Relaxed point defects in C8H (P-3m1)

Each is one defect in a periodic cell, named by the atoms that it adds and removes. Nearby atoms may have rearranged, and its site needn't be the most stable one. Unless it was free, the lattice is the bulk crystal's, which may come from another functional.

B in place of one C atom (BC191H24, charge +1), loosely relaxed in HSE06:
216
Lattice="7.549 4.3584 0 0 8.7168 0 0 0 19.0543" pbc="T T T"
C 1.265 2.181 0.767
C 3.781 2.182 0.766
C 0.004 4.362 0.767
C 2.523 4.356 0.767
C 5.039 4.359 0.768
C 1.277 6.534 0.77
C 3.783 6.537 0.767
C 6.297 6.55 0.772
B 0.037 8.727 0.753
C 2.535 8.715 0.769
C 5.042 8.724 0.767
C 6.305 10.906 0.764
C 2.503 1.448 1.288
C 1.25 3.634 1.289
C 3.757 3.627 1.289
C 6.229 3.611 1.31
C 2.515 5.805 1.286
C 5.027 5.814 1.29
C 7.525 5.85 1.313
C 1.281 7.968 1.304
C 3.775 7.994 1.287
C 6.283 8.003 1.288
C 5.019 10.171 1.288
C 7.548 10.175 1.288
C 0.004 1.474 2.822
C 2.521 1.46 2.818
C 1.26 3.639 2.819
C 3.777 3.639 2.819
C 6.296 3.641 2.817
C 0.003 5.818 2.817
C 2.52 5.814 2.818
C 5.035 5.818 2.819
C 1.276 7.992 2.821
C 3.78 7.997 2.818
C 6.292 8 2.819
C 5.038 10.178 2.817
C 1.253 0.733 3.331
C 2.51 2.911 3.336
C 5.021 2.909 3.34
C 1.256 5.093 3.336
C 3.772 5.091 3.336
C 6.285 5.095 3.336
C -0.001 7.271 3.332
C 2.519 7.268 3.342
C 5.031 7.273 3.337
C 7.544 7.279 3.346
C 3.77 9.449 3.335
C 6.289 9.453 3.336
C 1.26 0.736 4.864
C 0 2.918 4.872
C 2.517 2.914 4.868
C 5.034 2.915 4.868
C 1.258 5.093 4.869
C 3.776 5.093 4.869
C 6.292 5.094 4.866
C 0.001 7.273 4.865
C 2.52 7.27 4.871
C 5.033 7.272 4.869
C 3.776 9.452 4.868
C 6.291 9.453 4.868
C 0 0.009 5.377
C 1.257 2.188 5.379
C 3.773 2.188 5.379
C 2.516 4.367 5.379
C 5.032 4.367 5.38
C 1.258 6.547 5.379
C 3.775 6.546 5.382
C 6.29 6.547 5.38
C 2.515 8.725 5.378
C 5.032 8.726 5.379
C 7.548 8.728 5.383
C 6.291 10.906 5.378
C 0.001 0.009 6.917
C 1.259 2.188 6.918
C 3.775 2.188 6.918
C 0 4.368 6.92
C 2.516 4.367 6.918
C 5.033 4.367 6.918
C 1.258 6.546 6.918
C 3.775 6.545 6.92
C 6.291 6.546 6.919
C 2.517 8.726 6.917
C 5.033 8.725 6.918
C 6.292 10.905 6.918
C 0.001 1.462 7.403
C 2.517 1.461 7.404
C 1.259 3.64 7.405
C 3.775 3.641 7.404
C 6.292 3.641 7.403
C 0.001 5.821 7.405
C 2.517 5.82 7.404
C 5.034 5.819 7.406
C 1.259 7.999 7.403
C 3.775 7.999 7.404
C 6.291 7.999 7.405
C 5.034 10.178 7.404
H 0.001 1.46 8.504
H 2.516 1.461 8.504
H 1.26 3.64 8.505
H 3.775 3.641 8.504
H 6.293 3.641 8.503
H 0 5.823 8.506
H 2.516 5.819 8.505
H 5.034 5.818 8.507
H 1.258 8 8.503
H 3.775 8 8.505
H 6.29 7.999 8.505
H 5.033 10.178 8.504
H 0 2.898 10.56
H 2.516 2.899 10.559
H 1.258 5.077 10.559
H 3.773 5.077 10.559
H 6.29 5.078 10.56
H 2.516 7.258 10.559
H 5.032 7.258 10.559
H 1.257 9.436 10.559
H 3.774 9.436 10.559
H 6.29 9.436 10.559
H 5.032 11.615 10.56
H 7.548 11.616 10.559
C 2.515 2.898 11.66
C 1.258 5.078 11.659
C 3.773 5.077 11.66
C 6.29 5.077 11.661
C 2.516 7.257 11.66
C 5.032 7.257 11.66
C 7.548 7.257 11.661
C 1.257 9.436 11.66
C 3.773 9.436 11.66
C 6.29 9.436 11.66
C 5.031 11.615 11.661
C 7.548 11.616 11.66
C 1.258 2.172 12.145
C 0 4.352 12.144
C 2.516 4.351 12.145
C 5.032 4.351 12.145
C 1.258 6.531 12.144
C 3.775 6.53 12.144
C 6.291 6.53 12.145
C 0 8.709 12.147
C 2.516 8.71 12.145
C 5.032 8.71 12.145
C 3.774 10.888 12.145
C 6.291 10.889 12.144
C 1.259 2.172 13.684
C 0 4.35 13.684
C 2.516 4.351 13.684
C 5.032 4.351 13.684
C 1.259 6.529 13.683
C 3.774 6.531 13.683
C 6.291 6.53 13.684
C 0 8.709 13.687
C 2.517 8.71 13.684
C 5.033 8.709 13.684
C 3.776 10.889 13.685
C 6.291 10.888 13.684
C 0.001 1.446 14.194
C 1.259 3.625 14.194
C 3.774 3.625 14.194
C 0.001 5.801 14.192
C 2.517 5.804 14.194
C 5.031 5.805 14.192
C 1.26 7.982 14.193
C 3.775 7.983 14.194
C 6.291 7.983 14.194
C 2.518 10.163 14.193
C 5.033 10.161 14.194
C 6.29 12.34 14.193
C 0.001 1.445 15.727
C 1.259 3.624 15.728
C 3.776 3.625 15.729
C 0.002 5.801 15.723
C 2.517 5.804 15.728
C 5.032 5.805 15.724
C 1.26 7.983 15.726
C 3.776 7.984 15.728
C 6.293 7.982 15.728
C 2.521 10.163 15.726
C 5.036 10.163 15.728
C 6.293 12.341 15.726
C 0.001 2.898 16.242
C 2.516 2.898 16.241
C 1.259 5.077 16.24
C 3.773 5.079 16.24
C 6.283 5.08 16.236
C 2.516 7.258 16.241
C 5.032 7.258 16.241
C 1.26 9.437 16.238
C 3.774 9.436 16.241
C 6.291 9.435 16.24
C 5.031 11.615 16.24
C 7.548 11.607 16.233
C 0.002 2.901 17.774
C 2.519 2.9 17.774
C 1.262 5.081 17.773
C 3.778 5.08 17.774
C 6.295 5.081 17.762
C 0.008 7.259 17.757
C 2.521 7.259 17.772
C 5.038 7.259 17.774
C 1.266 9.438 17.765
C 3.779 9.439 17.774
C 6.296 9.44 17.772
C 5.038 11.62 17.773
C 7.533 13.063 18.25
C 1.25 2.17 18.292
C -0.001 4.356 18.291
C 2.513 4.353 18.291
C 5.028 4.352 18.29
C 1.258 6.535 18.291
C 3.774 6.534 18.291
C 6.29 6.534 18.293
C 2.51 8.71 18.292
C 5.031 8.714 18.29
C 3.769 10.889 18.29
C 6.287 10.893 18.288

B in place of one C atom (BC191H24, atomic moments summing to 0.8 μB), loosely relaxed in HSE06:
216
Lattice="7.549 4.3584 0 0 8.7168 0 0 0 19.0543" pbc="T T T"
C 1.258 2.181 0.766
C 3.775 2.18 0.766
C 0.001 4.36 0.766
C 2.52 4.355 0.766
C 5.031 4.355 0.768
C 1.272 6.533 0.768
C 3.779 6.536 0.766
C 6.294 6.548 0.77
B 0.022 8.718 0.753
C 2.528 8.711 0.768
C 5.037 8.72 0.766
C 6.295 10.9 0.765
C 2.508 1.449 1.282
C 1.255 3.636 1.282
C 3.762 3.629 1.283
C 6.239 3.615 1.303
C 0 5.815 1.281
C 2.517 5.805 1.281
C 5.031 5.812 1.283
C 7.533 5.851 1.304
C 1.285 7.97 1.297
C 3.778 7.992 1.281
C 6.284 8.001 1.282
C 5.024 10.169 1.282
C -0.001 1.467 2.818
C 2.516 1.455 2.814
C 1.257 3.635 2.816
C 3.773 3.634 2.816
C 6.286 3.632 2.816
C -0.001 5.814 2.814
C 2.518 5.811 2.816
C 5.032 5.814 2.815
C 1.27 7.987 2.817
C 3.776 7.992 2.816
C 6.29 7.995 2.816
C 5.033 10.174 2.815
C 1.255 0.729 3.326
C 2.512 2.907 3.329
C 5.024 2.906 3.336
C 1.257 5.089 3.329
C 3.773 5.087 3.33
C 6.287 5.089 3.329
C 0 7.267 3.326
C 2.518 7.264 3.336
C 5.032 7.268 3.329
C 7.546 7.273 3.339
C 3.772 9.445 3.329
C 6.289 9.448 3.329
C 1.258 0.73 4.861
C 2.515 2.908 4.863
C 5.03 2.908 4.866
C 1.257 5.088 4.863
C 3.774 5.087 4.864
C 6.29 5.088 4.862
C 2.52 7.265 4.866
C 5.032 7.267 4.864
C 7.547 7.271 4.867
C 3.773 9.446 4.863
C 6.29 9.447 4.863
C 7.548 11.626 4.861
C 0 0.003 5.371
C 1.257 2.183 5.374
C 3.773 2.181 5.375
C 0 4.363 5.376
C 2.516 4.361 5.373
C 5.032 4.361 5.375
C 1.259 6.541 5.373
C 3.776 6.539 5.376
C 6.291 6.541 5.375
C 2.516 8.719 5.373
C 5.033 8.72 5.373
C 6.29 10.899 5.374
C 0.001 0.003 6.912
C 1.259 2.182 6.914
C 3.775 2.182 6.915
C 0.001 4.363 6.915
C 2.517 4.362 6.913
C 5.033 4.362 6.914
C 1.259 6.541 6.913
C 3.777 6.54 6.915
C 6.291 6.541 6.914
C 2.518 8.72 6.913
C 5.033 8.72 6.913
C 6.292 10.9 6.914
C 0.002 1.456 7.399
C 2.517 1.455 7.4
C 1.26 3.635 7.4
C 3.776 3.634 7.4
C 6.293 3.635 7.399
C 0.002 5.815 7.401
C 2.518 5.814 7.4
C 5.035 5.814 7.402
C 1.26 7.994 7.398
C 3.777 7.993 7.4
C 6.293 7.994 7.4
C 5.035 10.172 7.399
H 0.002 1.454 8.5
H 2.516 1.455 8.501
H 1.26 3.635 8.501
H 3.775 3.635 8.501
H 6.293 3.635 8.5
H 0.001 5.817 8.502
H 2.517 5.813 8.501
H 5.036 5.813 8.503
H 1.259 7.994 8.499
H 3.776 7.994 8.501
H 6.291 7.994 8.501
H 5.034 10.172 8.5
H 1.256 0.725 10.554
H 2.514 2.904 10.554
H 5.031 2.904 10.554
H 1.256 5.082 10.554
H 3.771 5.083 10.554
H 6.288 5.083 10.555
H 2.513 7.263 10.554
H 5.03 7.263 10.554
H 7.547 7.261 10.554
H 3.773 9.441 10.554
H 6.288 9.441 10.554
H 7.546 11.621 10.554
C 1.255 0.725 11.656
C 2.514 2.904 11.656
C 5.03 2.904 11.655
C 1.255 5.083 11.655
C 3.771 5.083 11.655
C 6.288 5.083 11.656
C 2.513 7.262 11.655
C 5.029 7.262 11.656
C 7.545 7.261 11.655
C 3.772 9.441 11.656
C 6.288 9.441 11.655
C 7.546 11.62 11.656
C 1.257 2.177 12.141
C 2.514 4.356 12.142
C 5.03 4.357 12.141
C 1.256 6.535 12.141
C 3.772 6.536 12.141
C 6.288 6.535 12.142
C 2.515 8.715 12.141
C 5.031 8.715 12.142
C 7.547 8.714 12.141
C 3.773 10.894 12.141
C 6.289 10.893 12.141
C 7.547 13.073 12.142
C 1.257 2.177 13.681
C 2.515 4.357 13.682
C 5.031 4.357 13.681
C 1.257 6.535 13.681
C 3.772 6.536 13.68
C 6.289 6.536 13.682
C 2.516 8.715 13.681
C 5.031 8.715 13.682
C 7.548 8.713 13.68
C 3.774 10.894 13.681
C 6.29 10.894 13.681
C 7.548 13.073 13.682
C 0 1.451 14.191
C 1.259 3.629 14.191
C 3.775 3.629 14.192
C 0 5.806 14.189
C 2.516 5.809 14.192
C 5.031 5.81 14.189
C 1.259 7.988 14.19
C 3.774 7.988 14.192
C 6.291 7.988 14.192
C 2.518 10.168 14.189
C 5.034 10.167 14.191
C 6.29 12.346 14.191
C 0 1.451 15.724
C 1.258 3.63 15.727
C 3.775 3.63 15.728
C 0 5.806 15.721
C 2.517 5.808 15.727
C 5.031 5.81 15.722
C 1.259 7.988 15.723
C 3.775 7.988 15.727
C 6.291 7.987 15.727
C 2.519 10.168 15.722
C 5.034 10.168 15.727
C 6.291 12.346 15.724
C 0.002 2.903 16.239
C 2.517 2.902 16.238
C 1.259 5.082 16.238
C 3.776 5.082 16.239
C 6.286 5.085 16.232
C 0.002 7.254 16.231
C 2.517 7.261 16.238
C 5.034 7.262 16.238
C 1.264 9.443 16.232
C 3.776 9.441 16.238
C 6.292 9.44 16.238
C 5.034 11.62 16.239
C 0 2.903 17.774
C 2.517 2.902 17.773
C 1.26 5.084 17.772
C 3.776 5.082 17.774
C 6.294 5.082 17.76
C 0.004 7.262 17.758
C 2.519 7.261 17.772
C 5.035 7.262 17.774
C 1.261 9.44 17.76
C 3.775 9.441 17.773
C 6.293 9.442 17.773
C 5.035 11.622 17.774
C 7.543 13.07 18.244
C 1.255 2.174 18.287
C 0.001 4.359 18.287
C 2.515 4.356 18.287
C 5.033 4.356 18.286
C 1.259 6.538 18.286
C 3.776 6.536 18.287
C 6.292 6.535 18.287
C 2.513 8.713 18.287
C 5.032 8.716 18.286
C 3.773 10.893 18.286
C 6.291 10.896 18.285

B in place of one C atom (BC191H24, charge -1), relaxed in HSE06:
216
Lattice="7.549 4.3584 0 0 8.7168 0 0 0 19.0543" pbc="T T T"
C 1.254 2.191 0.772
C 3.77 2.177 0.77
C 0 4.362 0.769
C 2.515 4.36 0.77
C 5.024 4.351 0.773
B 7.548 4.358 0.768
C 1.266 6.536 0.772
C 3.776 6.535 0.769
C 6.295 6.549 0.774
C 2.523 8.71 0.774
C 5.031 8.716 0.77
C 6.278 10.894 0.773
C 0.002 1.489 1.29
C 2.513 1.452 1.279
C 1.263 3.639 1.277
C 3.768 3.631 1.276
C 6.258 3.612 1.291
C 0 5.814 1.277
C 2.52 5.805 1.277
C 5.038 5.809 1.277
C 1.292 7.972 1.29
C 3.783 7.989 1.278
C 6.288 7.997 1.277
C 5.03 10.161 1.277
C 1.258 3.634 2.815
C 3.773 3.631 2.815
C 6.281 3.626 2.814
C 0 5.813 2.812
C 2.518 5.81 2.815
C 5.034 5.811 2.812
C 7.547 5.824 2.813
C 1.268 7.985 2.814
C 3.775 7.99 2.816
C 6.291 7.992 2.815
C 2.515 10.167 2.814
C 5.031 10.169 2.815
C 1.257 0.726 3.321
C 0.003 2.909 3.333
C 2.517 2.904 3.324
C 1.26 5.085 3.325
C 3.777 5.083 3.325
C 6.293 5.083 3.321
C 0.002 7.264 3.322
C 2.52 7.261 3.333
C 5.035 7.264 3.325
C 3.776 9.442 3.326
C 6.292 9.443 3.325
C 5.031 11.62 3.333
C 0.001 2.909 4.864
C 2.518 2.905 4.86
C 5.03 2.904 4.864
C 1.26 5.086 4.86
C 3.776 5.083 4.861
C 6.292 5.085 4.857
C 0.001 7.264 4.858
C 2.52 7.261 4.864
C 5.035 7.263 4.861
C 1.259 9.443 4.858
C 3.775 9.442 4.862
C 6.292 9.443 4.861
C 1.261 2.179 5.37
C 0.004 4.359 5.373
C 2.519 4.357 5.37
C 5.036 4.357 5.371
C 1.261 6.537 5.372
C 3.779 6.536 5.373
C 6.294 6.537 5.371
C 0.002 8.716 5.368
C 2.519 8.715 5.371
C 5.036 8.716 5.371
C 3.776 10.894 5.373
C 6.293 10.895 5.37
C 1.261 2.178 6.91
C 0.004 4.359 6.913
C 2.52 4.358 6.911
C 5.035 4.358 6.912
C 1.261 6.536 6.912
C 3.779 6.535 6.912
C 6.294 6.537 6.912
C 0.004 8.716 6.91
C 2.519 8.716 6.912
C 5.036 8.716 6.911
C 3.776 10.894 6.913
C 6.294 10.895 6.91
C 0.004 1.451 7.397
C 1.263 3.63 7.397
C 3.778 3.63 7.398
C 0.004 5.811 7.399
C 2.521 5.81 7.398
C 5.038 5.809 7.399
C 1.262 7.989 7.397
C 3.779 7.989 7.397
C 6.296 7.99 7.398
C 2.52 10.168 7.399
C 5.037 10.168 7.397
C 6.295 12.347 7.395
H 0.004 1.45 8.499
H 1.263 3.631 8.499
H 3.778 3.632 8.5
H 0.004 5.812 8.501
H 2.52 5.809 8.5
H 5.038 5.809 8.501
H 1.261 7.99 8.499
H 3.779 7.99 8.499
H 6.294 7.989 8.5
H 2.518 10.167 8.501
H 5.037 10.167 8.499
H 6.295 12.348 8.498
H 1.254 0.728 10.556
H 2.513 2.908 10.555
H 5.029 2.908 10.554
H 1.254 5.086 10.555
H 3.77 5.086 10.556
H 6.287 5.086 10.555
H 2.511 7.266 10.555
H 5.028 7.266 10.556
H 7.545 7.264 10.554
H 3.771 9.444 10.555
H 6.286 9.444 10.556
H 7.544 11.624 10.556
C 1.253 0.729 11.658
C 2.512 2.907 11.657
C 5.029 2.908 11.655
C 1.253 5.086 11.657
C 3.769 5.087 11.658
C 6.286 5.086 11.657
C 2.511 7.266 11.656
C 5.028 7.266 11.657
C 7.544 7.265 11.656
C 3.769 9.445 11.656
C 6.286 9.444 11.657
C 7.543 11.624 11.658
C 1.254 2.181 12.144
C 3.772 2.181 12.141
C 2.512 4.359 12.143
C 5.029 4.36 12.143
C 7.545 4.36 12.143
C 1.254 6.539 12.142
C 3.77 6.54 12.143
C 6.287 6.539 12.142
C 2.513 8.718 12.143
C 5.029 8.719 12.143
C 7.546 8.717 12.142
C 6.286 10.897 12.143
C 1.255 2.181 13.684
C 3.772 2.181 13.681
C 2.513 4.36 13.684
C 5.029 4.36 13.683
C 7.546 4.359 13.684
C 1.254 6.539 13.682
C 3.771 6.539 13.683
C 6.287 6.539 13.682
C 2.514 8.718 13.683
C 5.029 8.718 13.684
C 7.545 8.717 13.682
C 6.288 10.897 13.683
C 2.517 1.455 14.191
C 1.257 3.633 14.194
C 3.773 3.632 14.193
C 6.288 3.633 14.193
C 2.514 5.812 14.193
C 5.03 5.813 14.192
C 7.547 5.812 14.194
C 1.258 7.991 14.193
C 3.773 7.991 14.194
C 6.289 7.991 14.194
C 5.031 10.17 14.193
C 7.548 10.168 14.192
C 2.516 1.454 15.724
C 1.256 3.633 15.73
C 3.772 3.633 15.729
C 6.288 3.632 15.727
C 2.514 5.812 15.729
C 5.029 5.813 15.725
C 7.547 5.813 15.728
C 1.257 7.992 15.727
C 3.772 7.991 15.73
C 6.289 7.991 15.729
C 5.031 10.17 15.728
C 7.547 10.169 15.725
C 1.264 0.73 16.236
C 0 2.906 16.242
C 2.516 2.905 16.24
C 5.032 2.905 16.24
C 1.258 5.085 16.24
C 3.774 5.085 16.24
C 6.285 5.088 16.235
C 0.001 7.258 16.235
C 2.516 7.264 16.242
C 5.032 7.264 16.242
C 3.774 9.444 16.24
C 6.291 9.443 16.24
C 1.253 0.725 17.765
C 2.514 2.905 17.777
C 5.031 2.907 17.776
C 1.258 5.086 17.777
C 3.774 5.085 17.776
C 6.291 5.084 17.765
C 2.515 7.265 17.779
C 5.033 7.265 17.778
C 7.548 7.264 17.778
C 3.771 9.442 17.777
C 6.29 9.446 17.776
C 7.546 11.626 17.765
C 0 0 18.246
C 1.258 2.178 18.287
C 0.001 4.36 18.287
C 2.518 4.357 18.287
C 5.034 4.358 18.287
C 1.257 6.539 18.286
C 3.777 6.537 18.287
C 6.293 6.536 18.288
C 2.514 8.716 18.288
C 5.034 8.719 18.287
C 3.775 10.895 18.288
C 6.291 10.897 18.288
